Relaxed crystal structures

Cs2WCl4F2 (I4/mmm), relaxed in r2SCAN+rVV10:
{"group": "I4/mmm", "cell": {"a": 7.343, "c": 9.429}, "sites": [["Cs", "4d", 0, 0.5, 0.25], ["W", "2a", 0, 0, 0], ["Cl", "8h", 0.2333, 0.2333, 0], ["F", "4e", 0, 0, 0.1975]]}

K2PdI2Br4 (I4/mmm), relaxed in r2SCAN+rVV10:
{"group": "I4/mmm", "cell": {"a": 8.191, "c": 8.732}, "sites": [["K", "4d", 0, 0.5, 0.25], ["Pd", "2a", 0, 0, 0], ["Br", "8h", 0.2119, 0.2119, 0], ["I", "4e", 0, 0, 0.335]]}

Tl2HfCl2F4 (I4/mmm), relaxed in r2SCAN+rVV10:
{"group": "I4/mmm", "cell": {"a": 6.579, "c": 8.619}, "sites": [["Tl", "4d", 0, 0.5, 0.25], ["Hf", "2a", 0, 0, 0], ["F", "8h", 0.2133, 0.2133, 0], ["Cl", "4e", 0, 0, 0.2867]]}

Tl2PdI2Br4 (I4/mmm), relaxed in r2SCAN+rVV10:
{"group": "I4/mmm", "cell": {"a": 8.127, "c": 8.667}, "sites": [["Tl", "4d", 0, 0.5, 0.25], ["Pd", "2a", 0, 0, 0], ["Br", "8h", 0.2133, 0.2133, 0], ["I", "4e", 0, 0, 0.3329]]}

Tl2PdI2Cl4 (I4/mmm), relaxed in r2SCAN+rVV10:
{"group": "I4/mmm", "cell": {"a": 7.797, "c": 8.631}, "sites": [["Tl", "4d", 0, 0.5, 0.25], ["Pd", "2a", 0, 0, 0], ["Cl", "8h", 0.2092, 0.2092, 0], ["I", "4e", 0, 0, 0.3337]]}

Tl2PtI2Cl4 (I4/mmm), relaxed in r2SCAN+rVV10:
{"group": "I4/mmm", "cell": {"a": 7.176, "c": 10.219}, "sites": [["Tl", "4d", 0, 0.5, 0.25], ["Pt", "2a", 0, 0, 0], ["Cl", "8h", 0.2298, 0.2298, 0], ["I", "4e", 0, 0, 0.2605]]}
